Relaxed structures: P31c Ge3N4(10-10) on R-3m KErTe2(10-11)

3 cells of Ge3N4(10-10) on 4 of KErTe2(10-11), with [1-21-3] along [2-31-1]; the film is strained by +4.3% and −4.7% in the plane and −0.1% along its normal. The learned potential PET-MAD placed the film on the substrate, for up to three pairs of terminations. DFT then relaxed up to 6 Å on each side of the interface, with the rest of the substrate held and the rest of the film rigid, and the same atoms of each slab alone.

The interface (20 Er, 108 Ge, 20 K, 144 N and 40 Te atoms), relaxed in r2SCAN+rVV10:
332
Lattice="-6.6427 -8.2072 0 11.0712 -8.2072 0 0 0 53.76" pbc="T T F"
K -0.034 -11.034 6.734
K -2.248 -2.827 6.734
Te 2.207 -8.627 7.519
Te -2.198 -8.539 7.475
Te 6.659 -8.539 7.475
Te -0.007 -0.42 7.519
Er -4.448 -7.089 8.795
Er 4.409 -7.089 8.795
Er 0.027 -7.049 8.819
Er 8.884 -7.049 8.819
Te 4.441 -13.241 9.602
Te -2.226 -4.987 9.561
Te 2.227 -5.034 9.602
Te 6.631 -4.987 9.561
K -2.257 -10.665 10.392
K 2.256 -10.681 10.409
K 6.6 -10.665 10.392
K 0.042 -2.474 10.409
Te -4.421 -8.183 11.561
Te -0.009 -8.189 11.561
Te 4.436 -8.183 11.561
Te 8.848 -8.189 11.561
Er 4.429 -14.402 12.462
Er -2.214 -6.194 12.462
Er 2.214 -6.194 12.462
Er 6.643 -6.194 12.462
Te 2.214 -12.524 13.46
Te 6.643 -12.524 13.46
Te 0 -4.317 13.46
Te 4.429 -4.317 13.46
K 0 -9.999 14.356
K 4.429 -9.999 14.356
K 8.857 -9.999 14.356
K 2.214 -1.792 14.356
Te 4.429 -15.682 15.252
Te -2.214 -7.475 15.252
Te 2.214 -7.475 15.252
Te 6.643 -7.475 15.252
Er 2.214 -13.804 16.25
Er -4.428 -5.597 16.25
Er 0 -5.597 16.25
Er 4.429 -5.597 16.25
Te 0 -11.926 17.248
Te 4.429 -11.926 17.248
Te -2.214 -3.719 17.248
Te 2.214 -3.719 17.248
K -2.214 -9.402 18.145
K 2.214 -9.402 18.145
K 6.643 -9.402 18.145
K 0 -1.195 18.145
Te -4.428 -6.877 19.041
Te 0 -6.878 19.041
Te 4.429 -6.878 19.041
Te 8.857 -6.878 19.041
Er -2.183 -5.025 19.989
Er 4.33 -13.217 20.099
Er 2.231 -4.997 20.071
Er 6.681 -4.989 20.167
Te 6.634 -11.385 20.885
Te -0.007 -3.027 20.924
Te 2.211 -11.323 21.025
Te -2.209 -11.362 21.121
K -4.376 -8.629 21.684
K 8.742 -8.624 21.824
K 0.084 -8.803 21.969
K 4.368 -8.694 21.991
Te -2.009 -6.298 22.843
Te 4.356 -14.644 22.967
Te 2.133 -6.139 23.032
Te 6.542 -6.3 23.211
Er 6.685 -12.868 23.419
Er -0.048 -4.101 23.681
Er 4.236 -4.255 24
Te 4.486 -11.121 24.35
Te 8.463 -10.613 24.313
Te 2.206 -2.029 24.336
Te 0.406 -11.249 24.435
Er 2.468 -13.393 25.415
K 5.544 -8.121 26.431
K -0.47 -8.054 26.619
Ge 0.025 -3.715 26.588
Ge -0.641 -11.859 26.709
Ge 5.122 -11.797 26.727
N 4.106 -3.525 26.687
Ge -3.756 -10.276 26.814
Ge 8.226 -10.266 26.855
N 3.27 -11.685 27.119
N 2.998 -8.691 27.288
N 8.633 -8.587 27.323
N 4.871 -13.582 27.386
N 5.634 -5.38 27.435
N -1.602 -3.225 27.442
N 1.767 -13.937 27.491
N 6.51 -10.884 27.494
N -2.903 -8.853 27.501
N -0.311 -5.425 27.456
N -3.338 -5.881 27.562
N 1.427 -2.9 27.574
N 0.481 -10.809 27.666
Ge 2.307 -10.251 27.688
N 2.56 -6.008 27.919
Ge -1.972 -4.896 28.145
Ge 3.926 -4.859 28.055
Ge 3.239 -13.185 28.248
Ge 6.233 -14.068 28.56
Ge 6.953 -5.873 28.616
Ge 0.924 -5.743 28.731
Ge 2.707 -7.705 28.766
Ge 8.438 -8.39 29.123
Ge -3.384 -8.346 29.184
Ge 6.513 -10.979 29.362
N -5 -7.477 29.445
N 0.915 -7.475 29.414
N 6.815 -7.525 29.416
Ge 1.312 -2.741 29.389
Ge 0.489 -11.057 29.491
N 2.111 -10.194 29.616
N 0.374 -12.8 29.945
N 6.275 -12.717 29.883
N 5.045 -10.066 29.937
N 7.986 -10.03 29.916
N 4.067 -4.384 29.865
N -0.143 -1.833 29.949
N 3.365 -12.704 29.982
N -3.877 -9.974 29.983
N 9.808 -7.423 30.036
N -1.866 -4.488 29.952
N 1.071 -4.44 29.996
N -0.875 -10.064 30.064
N -1.978 -7.459 30.091
N 3.985 -7.353 30.075
Ge -6.334 -8.325 30.445
Ge -2.441 -10.896 30.54
Ge 3.511 -10.933 30.509
Ge -0.378 -8.324 30.45
Ge 5.481 -8.334 30.457
Ge -1.647 -2.754 30.507
Ge 3.175 -14.113 31.097
Ge -1.996 -5.894 31.078
Ge 3.924 -5.798 31.054
Ge 0.277 -13.076 31.734
Ge 6.19 -13.055 31.682
Ge 1.008 -4.842 31.747
N 4.679 -14.016 32.149
N -0.488 -5.809 32.149
N 5.417 -5.809 32.149
N 1.729 -14.048 32.172
N -3.438 -5.841 32.172
N 2.467 -5.841 32.172
N -2.274 -10.897 32.344
N 3.631 -10.897 32.344
N -6 -8.622 32.27
N -0.096 -8.622 32.27
N 5.809 -8.622 32.27
N -1.536 -2.69 32.344
N 0.637 -11.498 32.629
N 6.542 -11.498 32.629
N 1.375 -3.291 32.629
Ge -0.641 -10.244 32.937
Ge 5.264 -10.244 32.937
Ge 0.097 -2.037 32.937
Ge 4.843 -15.384 33.385
Ge -0.324 -7.176 33.385
Ge 5.581 -7.176 33.385
Ge 2.259 -11.281 33.515
Ge 8.164 -11.281 33.515
Ge 2.997 -3.074 33.515
Ge 1.943 -14.35 33.964
Ge -3.224 -6.143 33.964
Ge 2.681 -6.143 33.964
N -1.945 -7.396 34.272
N 3.96 -7.396 34.272
N 9.864 -7.396 34.272
N 2.487 -12.728 34.629
N -4.858 -6.795 34.556
N 1.047 -6.795 34.556
N 6.952 -6.795 34.556
N -2.68 -4.52 34.629
N 3.225 -4.52 34.629
N -3.81 -9.911 34.749
N -0.852 -9.94 34.728
N 2.095 -9.911 34.749
N 5.052 -9.941 34.728
N 8 -9.911 34.749
N -0.114 -1.733 34.728
Ge -2.301 -8.949 35.196
Ge 3.603 -8.949 35.196
Ge 9.508 -8.949 35.196
Ge 0.593 -9.989 35.822
Ge 6.497 -9.989 35.822
Ge 1.331 -1.782 35.822
Ge 2.15 -12.479 36.423
Ge -4.981 -6.88 36.389
Ge 0.924 -6.88 36.389
Ge 6.829 -6.88 36.389
Ge -3.016 -4.272 36.423
Ge 2.888 -4.272 36.423
N 0.577 -11.597 36.715
N 6.481 -11.597 36.715
N 1.315 -3.39 36.715
N 1.71 -14.192 36.96
N 4.663 -14.192 37.039
N -5.194 -8.597 37.001
N -2.238 -8.596 37.001
N 0.711 -8.597 37.001
N 3.667 -8.596 37.001
N 6.616 -8.597 37.001
N 9.571 -8.596 37.001
N -3.457 -5.985 36.96
N -0.504 -5.984 37.039
N 2.448 -5.985 36.96
N 5.401 -5.984 37.039
N 3.528 -11.597 37.286
N -1.638 -3.39 37.286
N 4.266 -3.39 37.286
Ge 3.14 -15.086 37.612
Ge -0.803 -12.479 37.577
Ge 5.102 -12.479 37.577
Ge -2.027 -6.879 37.612
Ge 3.878 -6.879 37.612
Ge -0.065 -4.272 37.577
Ge -2.362 -9.989 38.178
Ge 3.543 -9.989 38.178
Ge 9.447 -9.989 38.178
Ge -5.253 -8.949 38.805
Ge 0.651 -8.949 38.805
Ge 6.556 -8.949 38.805
N -0.857 -9.912 39.249
N 5.048 -9.912 39.249
N -0.119 -1.705 39.249
N -3.807 -9.944 39.273
N 2.098 -9.944 39.273
N 8.003 -9.944 39.273
N 3.262 -15 39.445
N -0.465 -12.726 39.371
N 5.44 -12.726 39.371
N -1.905 -6.793 39.445
N 4 -6.793 39.445
N 0.273 -4.519 39.371
N -4.898 -7.394 39.729
N 1.006 -7.394 39.729
N 6.911 -7.394 39.729
Ge 4.895 -14.348 40.037
Ge -0.272 -6.141 40.037
Ge 5.633 -6.141 40.037
Ge -0.693 -11.28 40.486
Ge 5.212 -11.28 40.486
Ge 0.045 -3.073 40.486
Ge -3.276 -7.177 40.616
Ge 2.628 -7.178 40.616
Ge 8.533 -7.178 40.616
Ge -3.593 -10.247 41.064
Ge 2.312 -10.247 41.064
Ge 8.216 -10.247 41.064
N 3.591 -11.499 41.372
N -1.576 -3.292 41.372
N 4.329 -3.292 41.372
N 0.678 -10.898 41.657
N 6.583 -10.898 41.657
N -3.049 -8.624 41.729
N 2.856 -8.624 41.729
N 8.761 -8.624 41.729
N 1.416 -2.691 41.657
N 1.726 -14.014 41.85
N 4.683 -14.044 41.829
N -3.441 -5.807 41.85
N -0.483 -5.837 41.829
N 2.464 -5.807 41.85
N 5.421 -5.837 41.829
Ge 3.224 -13.071 42.238
Ge -1.943 -4.864 42.238
Ge 3.962 -4.864 42.238
Ge 6.142 -14.06 42.921
Ge 0.976 -5.853 42.921
Ge 6.88 -5.853 42.921
Ge 0.53 -10.936 43.493
Ge 6.434 -10.936 43.493
Ge 1.268 -2.728 43.493
Ge -3.328 -8.343 43.559
Ge 2.577 -8.343 43.559
Ge 8.481 -8.343 43.559
N -4.852 -7.391 43.916
N 1.052 -7.391 43.916
N 6.957 -7.391 43.916
N 3.266 -12.743 44.008
N -3.828 -10.072 44.01
N 2.076 -10.072 44.01
N 7.981 -10.072 44.01
N -1.901 -4.535 44.008
N 4.004 -4.535 44.008
N 0.388 -12.668 44.081
N 6.293 -12.668 44.081
N 1.126 -4.461 44.081
Ge -2.428 -11.045 44.524
Ge 3.477 -11.045 44.524
N -0.831 -10.184 44.452
N 5.073 -10.184 44.452
N -1.979 -7.546 44.538
N 3.926 -7.546 44.538
N 9.83 -7.546 44.538
Ge -1.69 -2.838 44.524
N -0.093 -1.977 44.452
Ge 3.138 -14.077 45.245
Ge -2.029 -5.87 45.245
Ge 3.876 -5.87 45.245
Ge -6.103 -7.755 45.26
Ge -0.198 -7.755 45.26
Ge 5.706 -7.755 45.26
Ge 0.198 -13.173 45.857
Ge 6.103 -13.173 45.857
Ge 0.936 -4.966 45.857
N 4.744 -14.266 46.08
N -0.422 -6.059 46.08
N 5.482 -6.059 46.08
N -2.364 -10.964 46.446
N 3.54 -10.964 46.446
Ge -0.583 -10.219 46.397
Ge 5.321 -10.219 46.397
N -1.626 -2.756 46.446
Ge 0.155 -2.012 46.397
N 1.912 -13.607 46.505
N -3.254 -5.4 46.505
N 2.65 -5.4 46.505
N -5.738 -8.705 46.728
N 0.167 -8.705 46.728
N 6.072 -8.705 46.728
Ge 2.145 -11.865 47.004
Ge 8.05 -11.865 47.004
N 0.347 -11.665 47.003
N 6.252 -11.665 47.003
Ge 2.883 -3.658 47.004
N 1.085 -3.458 47.003

The strained slab of P31c Ge3N4(10-10) alone (108 Ge and 144 N atoms), relaxed in r2SCAN+rVV10:
252
Lattice="-6.6427 -8.2072 0 11.0712 -8.2072 0 0 0 33.6" pbc="T T F"
Ge -0.801 -11.849 6.778
Ge 5.103 -11.849 6.778
N 3.314 -11.619 6.826
Ge -0.063 -3.642 6.778
N -1.853 -3.412 6.826
N 4.052 -3.412 6.826
N -2.757 -8.663 7.071
N 3.148 -8.663 7.071
N 9.052 -8.663 7.071
N 4.851 -13.581 7.304
N 0.607 -10.958 7.345
N 6.511 -10.958 7.345
N -0.316 -5.373 7.304
N 5.589 -5.373 7.304
N 1.345 -2.751 7.345
Ge -3.532 -10.172 7.397
Ge 2.372 -10.172 7.397
Ge 8.277 -10.172 7.397
N 1.784 -14.239 7.718
N -3.382 -6.032 7.718
N 2.522 -6.032 7.718
Ge 3.138 -13.135 7.938
Ge -2.029 -4.928 7.938
Ge 3.876 -4.928 7.938
Ge -3.135 -7.724 8.542
Ge 2.77 -7.724 8.542
Ge 8.674 -7.724 8.542
Ge 6.082 -14.057 8.552
Ge 0.915 -5.85 8.552
Ge 6.82 -5.849 8.552
Ge 0.517 -11.024 9.252
Ge 6.422 -11.024 9.252
N -3.791 -10.157 9.343
N 2.113 -10.157 9.343
N 8.018 -10.157 9.343
N -4.917 -7.519 9.267
N 0.987 -7.519 9.267
N 6.892 -7.519 9.267
Ge 1.256 -2.817 9.252
N 3.321 -12.633 9.718
N -1.846 -4.426 9.718
N 4.059 -4.426 9.718
N 0.295 -12.716 9.793
N 6.2 -12.716 9.793
N -0.871 -10.042 9.793
N 5.033 -10.042 9.793
N 1.033 -4.509 9.793
N -0.133 -1.834 9.793
N 3.291 -15.557 9.871
N -1.876 -7.35 9.871
N 4.029 -7.35 9.871
Ge -6.264 -8.316 10.24
Ge -0.36 -8.316 10.239
Ge 5.545 -8.316 10.24
Ge -2.424 -10.902 10.304
Ge 3.48 -10.902 10.304
Ge -1.686 -2.694 10.304
Ge 3.191 -14.03 10.876
Ge -1.976 -5.822 10.876
Ge 3.929 -5.822 10.876
Ge 0.272 -13.039 11.559
Ge 6.176 -13.039 11.559
Ge 1.01 -4.832 11.559
N 4.68 -13.986 11.95
N -0.487 -5.779 11.95
N 5.418 -5.779 11.95
N 1.73 -14.018 11.973
N -3.437 -5.811 11.973
N 2.468 -5.811 11.973
N -2.273 -10.867 12.145
N 3.632 -10.867 12.145
N -5.999 -8.593 12.071
N -0.095 -8.593 12.071
N 5.81 -8.593 12.071
N -1.535 -2.66 12.145
N 0.638 -11.468 12.43
N 6.543 -11.468 12.43
N 1.376 -3.261 12.43
Ge -0.64 -10.215 12.738
Ge 5.265 -10.215 12.738
Ge 0.098 -2.007 12.738
Ge 4.844 -15.354 13.186
Ge -0.323 -7.147 13.186
Ge 5.582 -7.147 13.186
Ge 2.26 -11.251 13.316
Ge 8.165 -11.251 13.316
Ge 2.998 -3.044 13.316
Ge 1.944 -14.32 13.765
Ge -3.223 -6.113 13.765
Ge 2.682 -6.113 13.765
N -1.944 -7.366 14.073
N 3.961 -7.366 14.073
N 9.865 -7.366 14.073
N 2.488 -12.698 14.43
N -4.857 -6.765 14.358
N 1.048 -6.765 14.358
N 6.953 -6.765 14.358
N -2.679 -4.491 14.43
N 3.226 -4.491 14.43
N -0.851 -9.911 14.529
N 5.053 -9.911 14.529
N -0.113 -1.704 14.529
N -3.809 -9.881 14.55
N 2.096 -9.881 14.55
N 8.001 -9.881 14.55
Ge -2.3 -8.919 14.997
Ge 3.604 -8.919 14.997
Ge 9.509 -8.919 14.997
Ge 0.594 -9.959 15.623
Ge 6.498 -9.959 15.623
Ge 1.332 -1.752 15.623
Ge 2.151 -12.45 16.224
Ge -4.979 -6.85 16.19
Ge 0.925 -6.85 16.19
Ge 6.83 -6.85 16.19
Ge -3.015 -4.242 16.224
Ge 2.889 -4.242 16.224
N 0.578 -11.568 16.516
N 6.482 -11.568 16.516
N 1.316 -3.361 16.516
N 1.711 -14.162 16.762
N 4.664 -14.162 16.84
N -5.193 -8.567 16.802
N -2.237 -8.566 16.802
N 0.712 -8.567 16.802
N 3.668 -8.566 16.802
N 6.617 -8.567 16.802
N 9.572 -8.566 16.802
N -3.456 -5.955 16.762
N -0.503 -5.955 16.84
N 2.449 -5.955 16.762
N 5.402 -5.955 16.84
N 3.529 -11.567 17.087
N -1.637 -3.36 17.087
N 4.267 -3.36 17.087
Ge 3.141 -15.056 17.413
Ge -0.802 -12.449 17.378
Ge 5.103 -12.449 17.378
Ge -2.026 -6.849 17.413
Ge 3.879 -6.849 17.413
Ge -0.064 -4.242 17.378
Ge -2.361 -9.959 17.979
Ge 3.544 -9.959 17.979
Ge 9.448 -9.959 17.979
Ge -5.252 -8.919 18.606
Ge 0.652 -8.919 18.606
Ge 6.557 -8.919 18.606
N -3.806 -9.915 19.074
N -0.856 -9.883 19.05
N 2.099 -9.915 19.074
N 5.049 -9.883 19.05
N 8.004 -9.915 19.074
N -0.118 -1.675 19.05
N 3.263 -14.971 19.246
N -0.464 -12.696 19.172
N 5.441 -12.696 19.172
N -1.904 -6.764 19.246
N 4.001 -6.764 19.246
N 0.274 -4.489 19.172
N -4.897 -7.364 19.53
N 1.007 -7.364 19.53
N 6.912 -7.364 19.53
Ge 4.896 -14.318 19.838
Ge -0.271 -6.111 19.838
Ge 5.634 -6.111 19.838
Ge -0.692 -11.25 20.287
Ge 5.213 -11.25 20.287
Ge 0.046 -3.043 20.287
Ge -3.276 -7.148 20.417
Ge 2.629 -7.148 20.417
Ge 8.534 -7.148 20.417
Ge -3.592 -10.217 20.865
Ge 2.313 -10.217 20.865
Ge 8.217 -10.217 20.865
N 3.592 -11.469 21.173
N -1.575 -3.262 21.173
N 4.33 -3.262 21.173
N 0.679 -10.869 21.458
N 6.584 -10.869 21.458
N -3.048 -8.594 21.53
N 2.857 -8.594 21.53
N 8.762 -8.594 21.53
N 1.417 -2.662 21.458
N 4.684 -14.014 21.63
N -0.482 -5.807 21.63
N 5.422 -5.807 21.63
N 1.727 -13.985 21.651
N -3.44 -5.778 21.651
N 2.465 -5.778 21.651
Ge 3.225 -13.041 22.04
Ge -1.942 -4.834 22.04
Ge 3.963 -4.834 22.04
Ge 6.143 -14.031 22.722
Ge 0.977 -5.823 22.722
Ge 6.881 -5.823 22.722
Ge 0.531 -10.906 23.294
Ge 6.435 -10.906 23.294
Ge 1.269 -2.699 23.294
Ge -3.327 -8.314 23.36
Ge 2.578 -8.314 23.36
Ge 8.482 -8.314 23.36
N -4.851 -7.362 23.717
N 1.053 -7.362 23.717
N 6.958 -7.362 23.717
N 3.267 -12.713 23.809
N -3.827 -10.043 23.811
N 2.077 -10.043 23.811
N 7.982 -10.043 23.811
N -1.9 -4.506 23.809
N 4.005 -4.506 23.809
N 0.389 -12.638 23.882
N 6.294 -12.638 23.882
N 1.127 -4.431 23.882
Ge -2.427 -11.015 24.325
Ge 3.478 -11.015 24.325
N -0.83 -10.154 24.253
N 5.074 -10.154 24.253
N -1.978 -7.516 24.339
N 3.926 -7.516 24.339
N 9.831 -7.516 24.339
Ge -1.689 -2.808 24.325
N -0.092 -1.947 24.253
Ge 3.139 -14.048 25.046
Ge -2.028 -5.841 25.046
Ge 3.877 -5.841 25.046
Ge -6.102 -7.726 25.061
Ge -0.197 -7.726 25.061
Ge 5.707 -7.726 25.061
Ge 0.199 -13.144 25.658
Ge 6.104 -13.144 25.658
Ge 0.937 -4.936 25.658
N 4.745 -14.236 25.881
N -0.421 -6.029 25.881
N 5.483 -6.029 25.881
N -2.363 -10.934 26.247
N 3.541 -10.934 26.247
Ge -0.582 -10.189 26.198
Ge 5.322 -10.189 26.198
N -1.625 -2.727 26.247
Ge 0.156 -1.982 26.198
N 1.913 -13.577 26.306
N -3.253 -5.37 26.306
N 2.651 -5.37 26.306
N -5.737 -8.675 26.529
N 0.168 -8.675 26.529
N 6.073 -8.675 26.529
Ge 2.146 -11.835 26.805
Ge 8.051 -11.835 26.805
N 0.348 -11.635 26.804
N 6.253 -11.635 26.804
Ge 2.884 -3.628 26.805
N 1.086 -3.428 26.804
